Relaxed structures: P-4m2 AlInP2(100) [zincblende (110)] on Pm-3m SrZrO3(100)

3 cells of AlInP2(100) on 4 of SrZrO3(100), with [001] along [011]; the film is strained by +2.9% and −2.4% in the plane and −0.5% along its normal. The learned potential PET-MAD placed the film on the substrate, for up to three pairs of terminations. DFT then relaxed up to 6 Å on each side of the interface, with the rest of the substrate held and the rest of the film rigid, and the same atoms of each slab alone.

The interface (15 Al, 15 In, 60 O, 30 P, 20 Sr and 20 Zr atoms), relaxed in r2SCAN+rVV10:
160
Lattice="4.1398 4.1398 0 -8.2797 8.2797 0 0 0 53.76" pbc="T T F"
O 2.052 2.053 7.381
O -2.088 6.193 7.381
O 2.052 6.193 7.381
O -2.088 10.333 7.381
Sr 0.012 0.011 7.692
Sr -4.128 4.151 7.692
Sr 0.012 4.151 7.692
Sr -4.128 8.29 7.692
Zr 2.069 2.069 9.406
Zr -2.071 6.209 9.406
Zr 2.069 6.209 9.406
Zr -2.071 10.349 9.406
O -0.002 2.063 9.463
O -2.073 4.137 9.463
O 2.067 4.137 9.463
O -4.142 6.203 9.463
O -0.002 6.203 9.463
O -6.213 8.277 9.463
O -2.073 8.277 9.463
O -4.142 10.342 9.463
O 2.069 2.069 11.538
O -2.07 6.209 11.538
O 2.069 6.209 11.538
O -2.07 10.348 11.538
Sr 0 4.137 11.598
Sr -4.14 8.277 11.598
Sr 0 8.277 11.598
Sr -4.14 12.417 11.598
Zr -2.07 2.07 13.594
O 0 2.07 13.594
Zr 2.07 2.07 13.594
O -2.07 4.14 13.594
O 2.07 4.14 13.594
Zr -6.21 6.21 13.594
O -4.14 6.21 13.594
Zr -2.07 6.21 13.594
O 0 6.21 13.594
O -6.21 8.28 13.594
O -2.07 8.28 13.594
O -4.14 10.35 13.594
Sr 0 0 15.663
O -2.07 2.07 15.663
O 2.07 2.07 15.663
Sr -4.14 4.14 15.663
Sr 0 4.14 15.663
O -6.21 6.21 15.663
O -2.07 6.21 15.663
Sr -4.14 8.28 15.663
Zr -2.07 2.07 17.733
O 0 2.07 17.733
Zr 2.07 2.07 17.733
O -2.07 4.14 17.733
O 2.07 4.14 17.733
Zr -6.21 6.21 17.733
O -4.14 6.21 17.733
Zr -2.07 6.21 17.733
O 0 6.21 17.733
O -6.21 8.28 17.733
O -2.07 8.28 17.733
O -4.14 10.35 17.733
Sr 0 0 19.803
O -2.07 2.07 19.803
O 2.07 2.07 19.803
Sr -4.14 4.14 19.803
Sr 0 4.14 19.803
O -6.21 6.21 19.803
O -2.07 6.21 19.803
Sr -4.14 8.28 19.803
O -4.145 5.768 21.692
O -5.746 8.276 21.69
O 0.011 1.636 21.758
O -1.668 4.151 21.787
O 1.697 4.105 21.935
Zr -6.165 6.25 21.865
Zr -2.104 6.199 21.855
Zr 2.053 6.208 21.853
O -0.022 6.586 21.929
O -2.435 8.301 21.938
Zr -6.227 10.314 21.858
O -4.119 10.717 22.002
O -1.84 2.215 23.848
Sr -4.133 8.359 23.837
Sr -0.085 0.089 23.906
Sr -0.102 4.06 23.931
Sr -4.135 4.17 23.908
O -2.552 6.141 23.931
O -6.327 9.872 23.944
O -5.812 6.522 23.984
O 1.984 4.111 25.296
O -0.039 6.16 25.252
O -2.053 8.301 25.521
O -4.134 10.389 25.5
O -2.07 4.13 25.776
Zr -1.994 6.177 25.847
Zr 1.992 6.174 25.842
O -0.028 2.102 25.851
Zr 1.996 2.165 25.868
Zr -2.197 10.259 25.927
O -4 6.056 26.714
O -6.372 8.395 26.707
P 2.926 4.303 28.211
P 0.196 7.06 28.205
Al -4.363 5.324 28.301
Al -7.09 8.043 28.309
P -2.536 9.869 28.502
Al -1.871 2.242 29.02
In 1.928 3.228 30.31
In -0.894 6.049 30.299
P -3.39 6.218 30.31
P -6.185 9.012 30.313
In -3.689 8.713 30.368
P -0.598 3.523 30.456
P 2.984 4.352 32.335
Al -4.331 5.309 32.325
P 0.226 7.107 32.329
Al -7.094 8.072 32.326
P -2.537 9.866 32.334
Al -1.58 2.546 32.397
In 1.879 3.244 34.332
P -0.639 3.487 34.332
In -0.881 6.003 34.332
P -3.399 6.247 34.332
In -3.641 8.763 34.332
P -6.159 9.007 34.332
Al -1.568 2.546 36.322
P 2.999 4.349 36.321
Al -4.328 5.306 36.322
P 0.239 7.109 36.321
Al -7.088 8.066 36.322
P -2.521 9.869 36.321
In 1.879 3.244 38.31
P -0.639 3.487 38.31
In -0.881 6.003 38.31
P -3.399 6.247 38.31
In -3.641 8.763 38.31
P -6.159 9.007 38.31
Al -1.568 2.546 40.299
P 2.999 4.349 40.298
Al -4.328 5.306 40.299
P 0.239 7.109 40.298
Al -7.088 8.066 40.299
P -2.521 9.869 40.298
In 1.872 3.223 42.253
P -0.657 3.454 42.302
In -0.888 5.983 42.253
P -3.417 6.214 42.302
In -3.648 8.743 42.253
P -6.176 8.974 42.302
Al -1.579 2.522 44.336
P 2.985 4.327 44.286
Al -4.339 5.282 44.336
P 0.225 7.087 44.286
Al -7.099 8.042 44.336
P -2.535 9.847 44.286
In 1.582 2.932 45.804
In -1.178 5.691 45.804
In -3.938 8.451 45.804
P -0.769 3.34 46.405
P -3.528 6.1 46.405
P -6.288 8.86 46.405

The strained slab of P-4m2 AlInP2(100) [zincblende (110)] alone (15 Al, 15 In and 30 P atoms), relaxed in r2SCAN+rVV10:
60
Lattice="4.1398 4.1398 0 -8.2797 8.2797 0 0 0 32" pbc="T T F"
P 2.914 4.285 6.847
P 0.154 7.045 6.846
P -2.606 9.805 6.846
Al -1.855 2.276 7.546
Al -4.614 5.036 7.546
Al -7.374 7.796 7.546
In 1.884 3.256 8.955
In -0.876 6.015 8.955
In -3.636 8.775 8.955
P -0.632 3.5 9.124
P -3.392 6.259 9.124
P -6.152 9.019 9.124
P 2.962 4.335 11.036
P 0.202 7.095 11.036
P -2.558 9.855 11.036
Al -1.591 2.541 11.098
Al -4.351 5.301 11.098
Al -7.111 8.061 11.098
In 1.867 3.243 13.058
P -0.651 3.487 13.058
In -0.893 6.003 13.058
P -3.41 6.247 13.058
In -3.653 8.763 13.058
P -6.17 9.007 13.058
Al -1.579 2.545 15.047
P 2.987 4.349 15.047
Al -4.339 5.305 15.047
P 0.227 7.108 15.047
Al -7.099 8.065 15.047
P -2.533 9.868 15.047
In 1.867 3.243 17.036
P -0.651 3.487 17.036
In -0.893 6.003 17.036
P -3.41 6.247 17.036
In -3.653 8.763 17.036
P -6.17 9.007 17.036
Al -1.579 2.545 19.025
P 2.987 4.349 19.024
Al -4.339 5.305 19.025
P 0.227 7.108 19.024
Al -7.099 8.065 19.025
P -2.533 9.868 19.024
In 1.86 3.222 20.979
P -0.668 3.453 21.027
In -0.9 5.982 20.979
P -3.428 6.213 21.027
In -3.659 8.742 20.979
P -6.188 8.973 21.027
P 2.973 4.326 23.012
P 0.213 7.086 23.012
P -2.547 9.846 23.012
Al -1.591 2.522 23.061
Al -4.351 5.282 23.061
Al -7.111 8.041 23.061
In 1.57 2.931 24.53
In -1.19 5.691 24.53
In -3.949 8.451 24.53
P -0.78 3.339 25.131
P -3.54 6.099 25.131
P -6.3 8.859 25.131

The interface (15 Al, 15 In, 60 O, 30 P, 20 Sr and 20 Zr atoms), relaxed in r2SCAN+rVV10:
160
Lattice="4.1398 4.1398 0 -8.2797 8.2797 0 0 0 53.76" pbc="T T F"
O 2.052 2.053 7.335
O -2.088 6.193 7.335
O 2.052 6.193 7.335
O -2.088 10.333 7.335
Sr 0.012 0.011 7.646
Sr -4.128 4.151 7.646
Sr 0.012 4.151 7.646
Sr -4.128 8.29 7.646
O -0.002 2.063 9.417
Zr 2.069 2.069 9.36
O -2.073 4.137 9.417
O 2.067 4.137 9.417
O -4.142 6.203 9.417
Zr -2.071 6.209 9.36
O -0.002 6.203 9.417
Zr 2.069 6.209 9.36
O -6.213 8.277 9.417
O -2.073 8.277 9.417
O -4.142 10.342 9.417
Zr -2.071 10.349 9.36
O 2.069 2.069 11.492
O -2.07 6.209 11.492
O 2.069 6.209 11.492
O -2.07 10.348 11.492
Sr 0 4.137 11.553
Sr -4.14 8.277 11.553
Sr 0 8.277 11.553
Sr -4.14 12.417 11.553
Zr -2.07 2.07 13.548
O 0 2.07 13.548
Zr 2.07 2.07 13.548
O -2.07 4.14 13.548
O 2.07 4.14 13.548
Zr -6.21 6.21 13.548
O -4.14 6.21 13.548
Zr -2.07 6.21 13.548
O 0 6.21 13.548
O -6.21 8.28 13.548
O -2.07 8.28 13.548
O -4.14 10.35 13.548
Sr 0 0 15.618
O -2.07 2.07 15.618
O 2.07 2.07 15.618
Sr -4.14 4.14 15.618
Sr 0 4.14 15.618
O -6.21 6.21 15.618
O -2.07 6.21 15.618
Sr -4.14 8.28 15.618
Zr -2.07 2.07 17.688
O 0 2.07 17.688
Zr 2.07 2.07 17.688
O -2.07 4.14 17.688
O 2.07 4.14 17.688
Zr -6.21 6.21 17.688
O -4.14 6.21 17.688
Zr -2.07 6.21 17.688
O 0 6.21 17.688
O -6.21 8.28 17.688
O -2.07 8.28 17.688
O -4.14 10.35 17.688
Sr 0 0 19.758
O -2.07 2.07 19.758
O 2.07 2.07 19.758
Sr -4.14 4.14 19.758
Sr 0 4.14 19.758
O -6.21 6.21 19.758
O -2.07 6.21 19.758
Sr -4.14 8.28 19.758
O 0.016 1.624 21.637
O -4.15 5.784 21.613
O -5.761 8.289 21.7
Zr 2.032 2.035 21.82
Zr -2.06 2.061 21.809
O -1.668 4.142 21.791
Zr -6.177 6.242 21.81
Zr -2.091 6.208 21.8
O 1.678 4.111 21.866
O 0.002 6.584 21.897
O -2.432 8.306 21.87
O -4.137 10.709 21.986
O -1.575 2.069 23.81
Sr -4.177 4.255 23.817
O -2.603 6.192 23.812
Sr -4.155 8.357 23.843
Sr -0.013 4.021 23.873
Sr 4.092 4.147 23.925
O -5.854 6.484 23.91
O 1.772 1.783 23.972
O -0.024 6.205 25.074
O 1.996 4.129 25.445
O -2.032 8.276 25.389
O -4.138 10.339 25.499
O -2.052 4.141 25.55
Zr -2.024 6.216 25.692
Zr 1.927 6.225 25.716
Zr -2.105 10.269 25.879
Zr 2.068 2.149 25.964
O -0.075 2.147 26.417
O -4.023 6.036 26.358
O -6.236 8.267 26.395
P 0.648 6.632 28.219
In -4.01 4.97 28.304
P 3.14 3.648 28.36
P -2.333 9.41 28.432
In -0.932 2.014 28.504
In -6.779 7.774 28.516
Al -0.312 5.731 30.199
P -2.672 6.13 30.164
P 0.08 3.375 30.326
Al 2.402 2.926 30.426
Al -3.167 8.446 30.357
P -5.499 8.876 30.363
In -3.777 5.016 32.221
In -1.099 2.268 32.3
P 0.527 6.618 32.269
In -6.596 7.716 32.328
P -2.179 9.352 32.323
P 3.328 3.895 32.364
Al 2.376 2.92 34.288
P 0.043 3.343 34.287
Al -0.384 5.68 34.288
P -2.717 6.103 34.287
Al -3.143 8.44 34.288
P -5.477 8.863 34.287
In -1.077 2.238 36.276
P 3.305 3.862 36.276
In -3.837 4.998 36.276
P 0.545 6.622 36.276
In -6.597 7.758 36.276
P -2.215 9.381 36.276
Al 2.376 2.92 38.266
P 0.043 3.343 38.265
Al -0.384 5.68 38.266
P -2.717 6.103 38.265
Al -3.143 8.44 38.266
P -5.477 8.863 38.265
In -1.077 2.238 40.254
P 3.305 3.862 40.254
In -3.837 4.998 40.254
P 0.545 6.622 40.254
In -6.597 7.758 40.254
P -2.215 9.381 40.254
Al 2.362 2.912 42.213
Al -0.398 5.672 42.213
Al -3.158 8.432 42.213
P 0.021 3.33 42.27
P -2.739 6.09 42.27
P -5.498 8.85 42.27
P 3.325 3.871 44.179
P 0.566 6.631 44.179
P -2.194 9.39 44.179
In -1.06 2.244 44.345
In -3.82 5.004 44.345
In -6.58 7.764 44.345
Al 2.106 2.654 45.763
Al -0.654 5.414 45.763
Al -3.414 8.174 45.763
P -0.026 3.281 46.444
P -2.786 6.04 46.444
P -5.546 8.8 46.444

The strained slab of P-4m2 AlInP2(100) [zincblende (110)] alone (15 Al, 15 In and 30 P atoms), relaxed in r2SCAN+rVV10:
60
Lattice="4.1398 4.1398 0 -8.2797 8.2797 0 0 0 32" pbc="T T F"
P 3.183 3.732 6.867
P 0.424 6.492 6.866
P -2.336 9.252 6.866
In -1.358 1.951 7.453
In -4.118 4.71 7.453
In -6.878 7.47 7.453
Al 2.379 2.926 8.937
Al -0.38 5.687 8.937
Al -3.14 8.447 8.937
P 0.038 3.346 8.984
P -2.721 6.106 8.984
P -5.481 8.865 8.984
In -1.079 2.23 11.006
P 3.295 3.844 10.977
In -3.839 4.99 11.006
P 0.535 6.604 10.977
In -6.599 7.75 11.005
P -2.225 9.364 10.977
Al 2.377 2.928 12.976
P 0.044 3.352 12.976
Al -0.382 5.688 12.976
P -2.716 6.112 12.976
Al -3.142 8.448 12.976
P -5.476 8.871 12.976
In -1.076 2.246 14.964
P 3.306 3.87 14.964
In -3.836 5.006 14.964
P 0.546 6.63 14.964
In -6.596 7.766 14.964
P -2.213 9.39 14.964
Al 2.377 2.928 16.954
P 0.044 3.352 16.953
Al -0.382 5.688 16.954
P -2.716 6.112 16.953
Al -3.142 8.448 16.954
P -5.476 8.871 16.953
In -1.076 2.246 18.942
P 3.306 3.87 18.942
In -3.836 5.006 18.942
P 0.546 6.63 18.942
In -6.596 7.766 18.942
P -2.213 9.39 18.942
Al 2.363 2.92 20.901
Al -0.396 5.68 20.901
Al -3.156 8.44 20.901
P 0.023 3.339 20.958
P -2.737 6.099 20.958
P -5.497 8.858 20.958
P 3.327 3.879 22.867
P 0.567 6.639 22.867
P -2.193 9.399 22.867
In -1.059 2.252 23.033
In -3.819 5.012 23.033
In -6.579 7.772 23.033
Al 2.107 2.662 24.451
Al -0.653 5.422 24.451
Al -3.413 8.182 24.451
P -0.025 3.289 25.132
P -2.785 6.049 25.132
P -5.545 8.809 25.132

The interface (15 Al, 15 In, 60 O, 30 P, 20 Sr and 20 Zr atoms), relaxed in r2SCAN+rVV10:
160
Lattice="4.1398 4.1398 0 -8.2797 8.2797 0 0 0 53.76" pbc="T T F"
O 0.002 2.064 7.389
O -2.065 4.136 7.388
O 2.075 4.136 7.388
O -4.138 6.204 7.389
Zr -2.072 6.205 7.376
O 0.002 6.204 7.389
Zr 2.068 6.205 7.376
O -6.204 8.276 7.388
O -2.064 8.276 7.388
Zr -6.212 10.345 7.376
O -4.138 10.344 7.389
Zr -2.072 10.345 7.376
Sr -0.008 4.134 9.21
Sr 4.132 4.134 9.21
Sr -4.148 8.274 9.21
Sr -0.008 8.274 9.21
O -2.065 2.068 9.329
O -6.205 6.208 9.329
O -2.065 6.208 9.329
O -6.205 10.348 9.329
Zr -2.069 2.069 11.421
O 0.004 2.07 11.416
Zr 2.07 2.069 11.421
O -2.056 4.139 11.418
O 2.084 4.139 11.418
Zr -6.209 6.209 11.421
O -4.136 6.21 11.416
Zr -2.069 6.209 11.421
O 0.004 6.21 11.416
O -6.196 8.279 11.418
O -2.056 8.279 11.418
O -4.136 10.35 11.416
Sr 0 0 13.467
O -2.07 2.07 13.467
O 2.07 2.07 13.467
Sr -4.14 4.14 13.467
Sr 0 4.14 13.467
O -6.21 6.21 13.467
O -2.07 6.21 13.467
Sr -4.14 8.28 13.467
Zr -2.07 2.07 15.537
O 0 2.07 15.537
Zr 2.07 2.07 15.537
O -2.07 4.14 15.537
O 2.07 4.14 15.537
Zr -6.21 6.21 15.537
O -4.14 6.21 15.537
Zr -2.07 6.21 15.537
O 0 6.21 15.537
O -6.21 8.28 15.537
O -2.07 8.28 15.537
O -4.14 10.35 15.537
Sr 0 0 17.607
O -2.07 2.07 17.607
O 2.07 2.07 17.607
Sr -4.14 4.14 17.607
Sr 0 4.14 17.607
O -6.21 6.21 17.607
O -2.07 6.21 17.607
Sr -4.14 8.28 17.607
Zr -2.07 2.07 19.677
O 0 2.07 19.677
Zr 2.07 2.07 19.677
O -2.07 4.14 19.677
O 2.07 4.14 19.677
Zr -6.21 6.21 19.677
O -4.14 6.21 19.677
Zr -2.07 6.21 19.677
O 0 6.21 19.677
O -6.21 8.28 19.677
O -2.07 8.28 19.677
O -4.14 10.35 19.677
Sr 0 0.128 21.684
O 1.848 1.914 21.69
Sr -0.044 4.041 21.651
Sr -4.125 4.199 21.689
O -5.9 6.192 21.733
Sr -4.211 8.304 21.688
O -1.959 2.27 21.753
O -2.171 5.999 21.83
O -4.123 10.727 23.362
O 1.677 4.14 23.483
O -0.03 6.689 23.727
O -2.466 8.257 23.654
Zr -6.125 10.346 23.739
Zr -6.182 6.198 23.84
Zr -2.036 6.224 23.823
O -5.797 8.281 23.788
O 0.006 1.741 23.95
Zr 2.066 6.157 23.866
O -1.725 4.18 24.193
O -4.088 5.894 24.214
Sr -4.045 8.365 25.601
Sr 0.286 3.877 25.653
O -2.654 10.339 25.714
O -5.911 10.617 25.718
Sr -4.129 12.279 25.7
Sr -3.89 3.933 25.828
O 1.75 5.808 25.792
O -1.851 6.86 26.374
Al -2.212 6.493 28.051
P -1.723 4.156 28.205
P -4.568 6.932 28.228
P 0.941 1.415 28.321
Al -5.189 9.031 28.938
Al 0.308 3.52 29.064
P -1.247 7.449 30.167
In -2.879 3.181 30.257
In -5.535 5.818 30.278
In -0.105 0.317 30.374
P 1.551 4.795 30.523
P -3.925 10.245 30.464
P -1.748 4.21 32.325
Al -2.112 6.571 32.282
P -4.473 6.94 32.33
P 1.04 1.44 32.367
Al 0.582 3.775 32.433
Al -4.903 9.274 32.408
In -0.066 0.338 34.351
In -2.826 3.098 34.351
P 1.556 4.721 34.351
In -5.586 5.857 34.351
P -1.204 7.481 34.351
P -3.964 10.241 34.351
P 1.054 1.443 36.34
Al 0.627 3.78 36.341
P -1.706 4.203 36.34
Al -2.133 6.54 36.341
P -4.466 6.963 36.34
Al -4.893 9.3 36.341
In -0.066 0.338 38.329
In -2.826 3.098 38.329
P 1.556 4.721 38.329
In -5.586 5.857 38.329
P -1.204 7.481 38.329
P -3.964 10.241 38.329
P 1.054 1.443 40.318
Al 0.627 3.78 40.318
P -1.706 4.203 40.318
Al -2.133 6.54 40.318
P -4.466 6.963 40.318
Al -4.893 9.3 40.318
In -0.073 0.317 42.272
In -2.833 3.077 42.272
P 1.538 4.688 42.321
In -5.593 5.837 42.272
P -1.222 7.448 42.321
P -3.982 10.208 42.321
P 1.04 1.421 44.305
P -1.72 4.181 44.305
P -4.48 6.941 44.305
Al 0.616 3.756 44.355
Al -2.144 6.516 44.355
Al -4.904 9.276 44.355
In 3.777 4.166 45.824
In 1.017 6.925 45.824
In -1.743 9.685 45.824
P 1.426 4.574 46.425
P -1.333 7.334 46.425
P -4.093 10.094 46.425
